Relaxed structures: amorphous Al45Si30Y25 oxynitride with 12% N

A learned potential made each cell by melting and quenching, and DFT then relaxed it at 0 K.

A cell of the glass, with its volume free (Al17N7O52Si11Y10), relaxed in r2SCAN+rVV10:
97
Lattice="10.6877 0 0 0 10.6877 0 0 0 10.6877" pbc="T T T"
O 5.863 1.904 0.407
Al 2.146 2.275 0.448
O 3.585 3.243 0.519
O 5.136 9.515 0.53
Al 7.505 5.452 0.748
Al 6.685 8.649 0.728
O 0.498 1.28 0.833
O 1.066 3.736 0.806
Y 2.831 5.31 0.751
O 8.367 2.114 0.916
Al 10.153 2.719 1.056
O 9.21 5.299 1.184
O 0.905 6.314 1.208
Si 0.597 7.918 1.38
N 1.902 9.012 1.431
Al 3.787 8.874 1.495
O 2.779 0.895 1.606
O 4.128 7.1 1.65
Al 1.194 10.665 1.737
Al 6.676 1.851 1.968
O 6.586 5.428 2.346
O 6.793 8.242 2.451
Al 10.167 5.875 2.636
O 10.265 7.688 2.644
O 7.361 0.379 2.666
Al 5.57 6.912 2.652
O 10.157 2.756 2.809
Si 3.361 1.358 3.064
O 4.948 1.712 3.069
O 4.637 9.486 3.108
O 7.308 3.05 3.203
Al 6.427 9.762 3.336
O 0.265 10.563 3.256
O 2.613 2.793 3.404
Si 7.339 4.618 3.629
O 0.77 5.039 3.634
Al 0.924 3.277 3.675
Y 9.147 1.156 3.882
O 8.78 5.358 3.88
O 2.835 0.298 4.191
O 4.865 7.059 4.216
Al 1.452 9.895 4.405
O 2.313 8.325 4.477
Al 4.039 8.605 4.52
Y 4.741 3.138 4.864
O 6.408 4.816 4.922
O 7.114 9.809 4.948
O 0.429 2.238 5.04
Y 1.911 6.164 5.25
O 3.633 4.863 5.341
O 4.916 8.838 6.028
O 0.85 10.028 6.032
O 8.801 2.081 6.071
O 0.071 7.118 6.096
Y 8.988 5.854 6.159
Si 6.534 9.031 6.246
Y 5.072 6.247 6.255
N 6.018 2.037 6.405
Si 10.349 2.704 6.373
O 7.267 7.522 6.376
O 3.399 2.157 6.51
O 10.47 4.282 6.572
Al 0.466 8.579 6.937
O 3.059 6.886 6.968
Si 7.475 2.4 7.144
O 7.71 4.061 7.19
Y 2.271 0.502 7.482
Si 4.713 1.999 7.489
O 0.25 1.784 7.578
O 6.761 9.649 7.715
O 9.801 8.754 8.101
O 4.339 0.572 8.251
O 6.069 6.079 8.331
N 1.605 8.879 8.464
O 4.879 3.127 8.628
Al 7.423 4.955 8.632
O 8.879 5.992 8.584
Al 2.669 7.344 8.607
N 7.642 1.747 8.702
Y 7.874 8.053 8.741
Si 0.172 1.679 9.248
Si 0.161 9.214 9.315
O 10.498 0.098 9.431
O 1.821 1.774 9.433
O 4.21 7.568 9.446
O 1.897 5.986 9.476
Y 6.1 0.208 9.555
N 9.89 2.97 9.813
Si 5.363 6.517 9.784
Si 8.165 2.645 10.025
Y 10.606 5.273 9.976
N 7.214 4.093 10.212
Al 5.153 3.386 10.328
O 7.668 9.545 10.328
O 4.794 5.173 10.451
O 10.458 8.315 10.638
N 6.754 6.975 10.664

A cell of the glass, with its volume free (Al18N7O54Si12Y9), relaxed in r2SCAN+rVV10:
100
Lattice="10.7342 0 0 0 10.7342 0 0 0 10.7342" pbc="T T T"
O 1.788 6.36 0.082
O 4.443 6.964 0.052
O 7.34 10.248 0.054
Al 8.166 3.479 0.418
O 4.759 2.207 0.473
Si 3.318 5.941 0.516
O 0.743 1.629 0.617
Al 8.027 0.814 1.085
O 10.313 8.007 1.073
Y 8.203 8.369 1.207
Y 2.55 2.753 1.312
Y 10.324 5.688 1.265
O 7.089 2.32 1.503
Si 3.624 9.947 1.523
O 8.345 6.374 1.89
O 9.57 0.387 1.995
O 8.977 3.851 1.961
O 1.253 4.331 1.962
N 2.084 10.504 2.033
Al 5.383 1.904 2.107
O 3.505 8.448 2.2
Al 0.585 0.836 2.277
N 3.402 5.824 2.252
O 5.879 7.266 2.448
N 4.647 0.199 2.579
O 7.432 10.576 2.642
O 4.125 3.011 2.838
Si 4.309 7.168 2.759
Y 0.668 8.582 2.788
Al 7.057 6.099 2.967
Al 7.716 3.297 3.107
Si 1.969 5.299 3.056
O 6.386 4.528 3.161
O 0.867 6.48 3.205
O 1.602 1.947 3.318
Si 8.951 10.468 3.501
Al 3.014 0.514 3.608
N 9.059 8.734 3.606
Al 6.071 0.007 3.905
N 6.325 2.011 3.934
O 0.134 10.579 3.861
Al 5.183 3.533 4.124
O 4.028 7.155 4.397
O 2.201 4.496 4.476
O 6.515 9.015 4.546
O 7.595 6.561 4.62
Si 7.937 8.181 4.737
O 8.264 3.581 4.816
O 3.319 9.83 4.783
Al 1.952 2.727 4.94
N 8.671 0.586 4.976
O 3.327 1.599 5.051
Al 7.571 1.995 5.328
Si 3.627 8.369 5.407
Al 10.387 0.269 5.534
O 5.013 4.511 5.597
O 5.652 0.104 5.772
O 0.58 1.762 5.89
O 2.244 7.83 6.075
Y 7.165 4.957 6.209
Al 3.984 0.543 6.316
O 7.994 8.424 6.39
Y 3.171 5.393 6.455
Al 6.326 9.299 6.454
O 0.041 9.616 6.495
O 4.776 8.346 6.569
O 6.93 2.712 6.846
O 2.091 3.423 6.777
Al 1.596 9.145 7.136
Si 0.699 2.69 7.263
O 10.281 3.786 7.288
O 2.783 10.434 7.335
O 4.531 1.548 7.597
Si 5.902 2.209 8.001
O 8.347 5.433 8.05
Y 9.623 8.427 8.172
O 3.012 6.5 8.314
O 6.312 9.528 8.295
O 6.038 6.311 8.35
Al 9.951 4.908 8.535
O 0.515 1.766 8.6
O 0.065 6.395 8.556
O 8.828 10.305 8.659
O 5.347 3.501 8.864
Y 4.675 7.941 8.935
N 1.219 8.836 8.889
O 6.76 1.28 8.991
Al 1.556 7.071 9.195
Si 7.328 10.511 9.156
Si 7.34 5.999 9.268
Y 2.202 0.163 9.486
O 2.848 2.321 9.689
O 8.044 7.378 9.82
Si 4.236 3.1 9.967
Al 10.452 2.309 10.112
O 10.09 4.09 10.119
O 7.345 4.795 10.362
O 8.826 1.901 10.575
O 3.832 9.895 10.64
O 3.619 4.437 10.699

A cell of the glass, with its volume free (Al18N8O54Si12Y10), relaxed in r2SCAN+rVV10:
102
Lattice="10.8406 0 0 0 10.8406 0 0 0 10.8406" pbc="T T T"
N 1.252 4.779 0.033
Al 0.984 0.014 0.1
Si 4.16 3.391 0.118
O 0.176 7.571 0.099
O 6.447 6.764 0.213
Al 10.375 5.245 0.508
O 4.229 8.298 0.464
Al 6.884 8.452 0.461
N 4.031 5.06 0.569
O 8.696 8.467 0.616
O 0.622 1.666 0.718
O 4.317 0.047 0.916
Al 4.823 6.691 0.974
N 1.921 9.583 0.982
O 6.575 1.007 1.136
Al 7.733 2.268 1.297
Si 1.159 8.126 1.346
Al 2.405 5.267 1.405
Si 3.588 9.529 1.376
O 4.522 2.661 1.537
N 7.251 4.013 1.719
O 9.328 6.149 1.693
O 10.146 3.917 1.764
O 2.129 6.949 1.774
O 6.494 8.967 2.071
Al 10.638 2.302 2.152
Al 9.266 7.803 2.259
O 9.012 1.635 2.485
O 0.071 8.398 2.539
Al 8.698 4.704 2.608
O 4.857 6.567 2.744
O 2.571 4.352 2.833
Y 5.151 4.396 2.784
Y 5.16 0.836 2.884
O 3.846 9.603 2.986
Si 7.124 9.25 3.538
O 0.802 2.333 3.609
N 7.17 0.061 3.828
N 8.529 8.266 3.814
Si 8.562 0.951 4.029
Al 1.672 3.82 4.187
O 10.008 0.149 4.331
O 8.798 4.959 4.336
Y 4.079 7.867 4.401
O 5.643 3.148 4.46
O 6.209 8.553 4.77
Y 0.371 8.863 4.811
Al 0.464 1.197 4.93
O 0.699 5.022 4.989
O 4.117 1.07 5.11
O 8.392 2.145 5.073
O 2.009 7.616 5.096
O 1.722 10.797 5.253
O 2.913 3.681 5.406
Al 7.706 7.671 5.351
Al 4.371 2.777 5.621
Al 9.974 5.409 5.569
Si 3.134 0.197 6.094
Y 7.426 3.765 6.075
O 7.162 6.2 6.09
O 4.391 6.427 6.055
O 9.955 7.153 6.153
O 0.218 1.996 6.381
Y 2.361 5.703 6.458
O 3.754 9.662 6.625
O 8.141 8.797 6.737
O 9.473 4.527 7.015
O 10.698 9.483 7.021
O 5.259 3.204 7.078
Al 5.771 6.596 7.105
Si 9.611 8.329 7.276
O 2.934 1.264 7.373
Y 10.717 0.766 7.949
O 5.688 8.128 7.934
Y 6.688 10.073 7.918
O 0.693 5.397 8.148
O 8.576 0.659 8.254
O 7.742 3.268 8.275
Si 4.822 4.177 8.343
N 3.286 4.709 8.316
Si 10.274 4.42 8.437
O 5.98 5.367 8.353
Y 3.778 8.697 8.763
O 9.405 8.008 8.87
Si 3.079 1.131 9.02
O 0.018 2.957 9.012
O 2.345 7.275 8.976
Si 7.816 1.877 9.062
O 6.372 1.148 9.172
O 4.247 0.021 9.257
O 1.647 0.359 9.342
Al 2.077 5.594 9.321
O 5.368 3.462 9.808
O 9.463 5.061 9.791
N 2.975 2.442 10.102
O 6.496 9.618 10.089
Y 7.24 4.763 10.22
Si 9.877 8.582 10.308
O 10.373 10.101 10.282
Al 1.219 2.971 10.361
O 8.385 2.362 10.512
Al 5.669 0.306 10.596

A cell of the glass, with its volume free (Al17N7O54Si12Y10), relaxed in r2SCAN+rVV10:
100
Lattice="10.5757 0 0 0 10.5757 0 0 0 10.5757" pbc="T T T"
O 5.699 9.375 0.168
Si 10.358 9.613 0.387
O 7.641 0.96 0.535
Si 3.647 3.3 0.682
Y 3.783 0.351 0.98
N 2.248 2.392 0.973
Si 8.217 5.963 0.985
Y 0.98 6.457 0.962
O 6.878 4.938 1.102
O 9.27 2.665 1.341
O 3.591 8.743 1.332
Y 7.293 9.26 1.804
O 8.251 7.325 1.927
O 4.343 3.991 1.973
O 10.569 9.609 2.01
Al 8.014 1.672 2.087
O 9.101 5.132 2.296
Al 6.015 4.281 2.492
O 2.601 6.712 2.534
Al 10.107 3.696 2.583
O 1.099 4.638 2.754
Si 3.311 8.145 2.78
N 6.646 2.58 2.883
O 3.955 1.541 2.966
O 5.742 10.42 3.1
O 0.225 7.269 3.29
O 8.291 0.461 3.353
Si 0.512 8.879 3.381
Si 5.482 1.457 3.511
O 4.709 7.913 3.615
Y 2.207 2.726 3.676
O 6.198 5.535 3.739
N 2.205 9.108 3.675
N 10.31 2.449 3.913
Al 1.599 5.986 3.875
Y 8.507 6.527 3.989
O 7.442 8.557 4.082
O 10.169 9.631 4.513
Al 4.974 6.399 4.601
Al 5.739 9.121 4.647
Al 0.056 0.886 4.75
O 3.462 5.55 4.744
Al 8.279 9.987 4.823
Y 8.042 2.577 4.887
O 8.471 4.641 5.032
N 1.842 0.842 5.137
O 5.625 1.888 5.094
Si 2.624 9.908 5.202
O 4.285 10.028 5.303
N 1.06 5.767 5.578
O 6.727 10.234 5.732
O 2.428 3.272 5.929
O 5.541 7.517 5.935
O 9.215 0.734 6.001
Al 2.588 4.976 6.187
O 9.171 6.911 6.214
Al 5.296 0.663 6.328
O 2.187 8.986 6.431
Al 8.223 5.019 6.724
Si 0.033 6.307 6.712
Al 2.158 1.771 6.84
O 7.705 3.257 6.941
O 3.835 1.168 7.236
Si 6.126 7.359 7.505
Si 9.761 0.447 7.587
O 0.726 0.921 7.598
O 9.834 4.994 7.642
N 7.019 5.948 7.672
O 3.122 5.478 7.752
O 6.218 1.215 7.923
O 7.088 8.627 7.896
O 9.79 9.456 7.926
O 0.531 7.119 8.016
Si 6.738 2.769 8.115
O 5.285 3.515 8.145
Y 1.514 9.126 8.411
Al 4.106 2.252 8.63
O 8.771 1.141 8.666
O 2.35 2.467 8.689
Y 8.89 7.518 8.734
O 5.027 7.362 8.762
Al 10.343 4.602 9.285
Si 2.816 5.602 9.294
Y 7.089 10.269 9.3
O 7.462 3.259 9.501
O 10.334 2.921 9.644
Y 6.034 5.267 9.594
O 3.296 9.838 9.578
O 1.361 5.081 9.792
Al 1.243 2.004 10.042
O 2.906 7.038 10.062
Al 4.217 8.397 10.094
Al 8.765 2.197 10.199
O 3.813 4.594 10.159
O 0.513 0.339 10.323
O 7.46 6.792 10.264
O 4.592 2.149 10.393
O 0.511 8.272 10.422
O 9.574 5.664 10.485
O 8.796 9.329 10.561

A cell of the glass, with its volume free (Al18N8O54Si12Y10), relaxed in r2SCAN+rVV10:
102
Lattice="10.7495 0 0 0 10.7495 0 0 0 10.7495" pbc="T T T"
O 5.678 0.776 0.077
O 9.85 10.149 0.097
Y 5.858 5.45 0.172
O 7.096 9.482 0.196
O 1.513 10.508 0.224
O 2.068 7.621 0.272
O 4.989 3.342 0.51
O 9.815 6.058 0.545
O 10.246 2.253 0.817
O 7.264 7.018 1.02
O 4.362 9.365 1.041
Al 9.22 0.751 1.139
O 4.401 6.559 1.202
Al 5.896 10.154 1.29
Al 3.364 8.006 1.488
Al 0.546 9.765 1.526
Y 0.749 6.532 1.765
O 10.132 8.352 1.907
O 3.657 1.409 1.959
Si 4.5 2.795 1.984
O 8.177 1.494 2.384
O 0.8 4.481 2.396
O 1.957 9.083 2.397
O 10.484 0.282 2.484
N 3.578 4.091 2.627
Si 6.974 6.923 2.584
O 6.165 5.489 2.725
O 5.823 2.55 2.949
Y 10.122 2.853 2.889
Al 4.328 5.8 2.939
N 6.161 10.577 3.049
O 3.053 7.095 3.122
Si 2.048 3.895 3.231
O 5.974 7.987 3.326
Si 6.878 1.332 3.38
O 8.283 6.784 3.517
O 1.543 2.418 3.632
Al 9.633 7.924 3.613
O 0.318 6.909 3.92
Al 2.463 8.626 4.043
Al 10.465 0.008 4.249
Si 5.758 9.396 4.221
Y 3.081 0.985 4.261
O 8.667 3.77 4.412
O 4.059 9.443 4.414
O 9.937 1.628 4.727
O 2.044 4.826 4.68
N 9.456 9.327 4.696
O 1.409 10.253 4.747
O 4.626 5.421 4.775
Y 6.958 5.095 4.932
N 7.268 1.462 5.023
Al 1.196 6.367 5.344
Si 8.615 2.425 5.388
O 3.878 2.879 5.481
Si 3.536 4.459 5.513
O 2.197 7.842 5.656
N 6.359 9.488 5.812
Al 8.25 9.695 6.04
O 3.721 0.505 6.492
O 6.555 3.761 6.533
N 7.779 6.365 6.607
O 10.686 6.703 6.558
Y 5.749 1.662 6.691
Y 0.487 9.12 6.698
O 9.823 0.114 6.8
O 1.077 1.989 6.869
O 2.969 5.056 6.888
Y 4.21 8.98 6.875
N 8.963 2.66 7.05
Si 9.202 6.991 7.216
Si 10.297 1.602 7.308
O 9.067 8.619 7.261
O 5.136 6.808 7.416
Al 2.487 1.222 7.578
Si 6.694 6.581 7.897
Al 7.598 3.756 8.038
Al 3.725 5.974 8.119
O 1.746 10.478 8.236
O 2.779 7.445 8.416
O 6.959 0.112 8.523
O 9.295 6.627 8.794
O 3.426 1.973 8.929
N 6.261 2.627 8.861
O 6.888 5.274 8.872
O 6.942 7.84 8.931
O 4.625 9.613 8.909
O 10.498 1.306 8.971
O 0.424 8.526 9.18
O 9.193 3.949 9.337
Al 6.308 9.407 9.323
O 4.244 4.903 9.365
Al 4.594 3.188 9.492
O 1.032 5.817 9.463
Si 1.561 7.355 9.486
Al 0.459 10.389 9.573
Si 6.775 1.267 9.688
Al 10.092 5.406 9.717
Al 9.609 2.423 9.993
Y 3.503 0.16 10.419
O 8.184 1.48 10.463
Y 8.847 8.055 10.596

A cell of the glass, with its volume free (Al17N7O52Si11Y10), relaxed in r2SCAN+rVV10:
97
Lattice="10.5506 0 0 0 10.5506 0 0 0 10.5506" pbc="T T T"
O 0.62 3.151 0.016
Y 2.943 9.636 0.079
O 7.615 0.592 0.233
Al 7.463 4.972 0.155
N 7.1 6.813 0.193
O 3.74 7.508 0.199
Si 8.966 10.231 0.35
O 5.432 9.347 0.364
Al 0.375 4.94 0.593
O 3.83 0.967 0.792
Al 5.513 7.611 0.848
Si 3.129 6.195 0.953
O 10.026 0.597 1.225
O 4.554 5.521 1.239
Al 8.583 7.331 1.323
O 6.712 4.087 1.41
N 10.288 6.592 1.447
O 8.472 9.075 1.413
Al 10.44 2.407 1.457
O 1.127 8.994 1.574
O 3.383 3.266 1.817
O 9.065 3.177 2.21
Al 5.026 4.049 2.156
O 0.759 4.226 2.208
O 2.4 6.713 2.318
Si 0.881 7.514 2.299
Al 4.099 1.523 2.451
O 1.177 1.706 2.527
O 5.684 2.259 2.478
O 5.838 7.867 2.545
Y 6.641 10.175 2.46
Al 0.698 10.508 2.597
Al 7.404 2.847 2.704
O 8.147 6.84 2.996
Al 2.036 3.231 3.062
O 4.57 10.432 3.252
O 7.82 1.224 3.402
Y 9.605 5.111 3.45
O 2.114 9.874 3.643
Si 6.862 7.496 3.792
O 4.902 4.672 3.86
O 0.701 7.488 3.923
O 3.285 2.037 3.979
O 10.135 10.311 4
O 7.469 4.092 4.057
Si 3.575 9.706 4.332
O 7.02 9.009 4.432
O 1.821 4.301 4.454
Al 9.026 0.965 4.592
Y 2.863 6.218 4.662
Si 6.235 4.878 4.823
O 3.952 8.201 4.81
N 6.436 6.522 5.08
Si 3.721 1.637 5.507
O 10.073 2.057 5.549
O 10.086 5.386 5.538
Y 0.887 9.273 5.46
O 5.391 1.657 5.605
N 3.361 10.525 5.84
O 7.962 1.021 6.131
Y 0.825 3.667 6.27
O 6.143 4.173 6.308
Y 5.849 8.258 6.432
Al 10.421 6.754 6.498
O 1.604 7.126 6.473
O 9.749 8.401 6.548
N 2.94 2.61 6.58
O 3.641 5.373 6.555
Si 6.432 1.121 6.692
Al 9.095 2.082 7.085
Si 3.419 3.98 7.358
O 1.056 10.417 7.429
O 9.397 3.729 7.489
O 6.054 10.329 7.48
Al 2.874 10.424 7.642
O 6.705 2.253 7.934
Si 6.2 3.865 7.87
O 7.468 7.929 8.004
O 9.826 6.494 8.202
O 5.059 7.027 8.193
Al 9.151 8.25 8.215
O 2.086 4.312 8.258
Y 2.892 6.727 8.329
O 9.756 1.355 8.466
O 4.658 3.793 8.473
O 2.906 8.893 8.532
Al 9.035 4.951 8.606
Si 0.207 0.164 8.822
O 3.758 0.873 8.784
N 7.136 4.905 8.808
Al 6.607 6.739 8.928
N 9.692 9.501 9.478
Y 5.749 0.484 9.649
O 1.393 0.553 9.869
Y 2.593 2.49 10.058
O 9.226 4.833 10.356
O 2.017 5.589 10.505
